Relaxed point defects in La3CO2 (Immm)

Each is one defect in a periodic cell, named by the atoms that it adds and removes. Nearby atoms may have rearranged, and its site needn't be the most stable one. Unless it was free, the lattice is the bulk crystal's, which may come from another functional.

One O vacancy (C9La27O17), relaxed in r2SCAN:
53
Lattice="0 0 11.1538 5.6328 -7.9093 5.5769 0 15.8186 -22.3076" pbc="T T T"
C 1.878 10.546 -16.73
O 0 13.181 -14.931
La 5.582 7.909 -12.957
O 1.878 10.54 -12.953
La 1.878 13.178 -12.999
O 5.626 5.268 -12.944
La 3.76 5.272 -11.156
C 3.775 7.909 -11.177
C 0.004 13.181 -11.15
O 1.878 10.534 -9.357
La 1.878 7.909 -9.299
La 1.878 13.093 -9.301
O 3.762 2.641 -7.367
La 3.757 5.266 -7.426
O 0.013 7.909 -7.375
O 3.742 7.909 -7.375
La 5.628 2.637 -5.579
C 1.878 5.273 -5.576
La 1.878 7.909 -5.576
La 5.584 7.909 -5.635
O 3.755 2.637 -3.777
O 0.007 7.909 -3.783
O 3.749 7.909 -3.783
La 3.76 5.275 -3.728
La 1.878 7.909 -1.862
La 5.631 -2.643 -1.849
O 1.878 0 -1.801
La 1.878 2.64 -1.845
La 5.631 2.643 -1.849
O 1.878 5.279 -1.799
La 3.804 0 -0.058
C 0.004 2.638 0.003
C 3.752 2.638 0.003
La 5.628 -2.634 1.849
La 5.628 2.634 1.849
O 1.878 5.284 1.796
La 1.878 2.725 1.853
La 3.757 -5.266 3.728
O 3.762 -2.641 3.787
La 3.806 0 3.774
La 1.878 -2.634 5.577
La 5.628 -2.637 5.575
C 1.878 0 5.611
C 5.613 0 5.553
La 1.878 2.634 5.577
La 3.76 -5.275 7.426
O 3.755 -2.637 7.377
La 0.006 0 7.433
La 3.749 0 7.433
O 0 2.637 7.377
O 5.626 -5.268 9.363
La 3.76 -5.272 11.152
C 3.752 -2.638 11.157
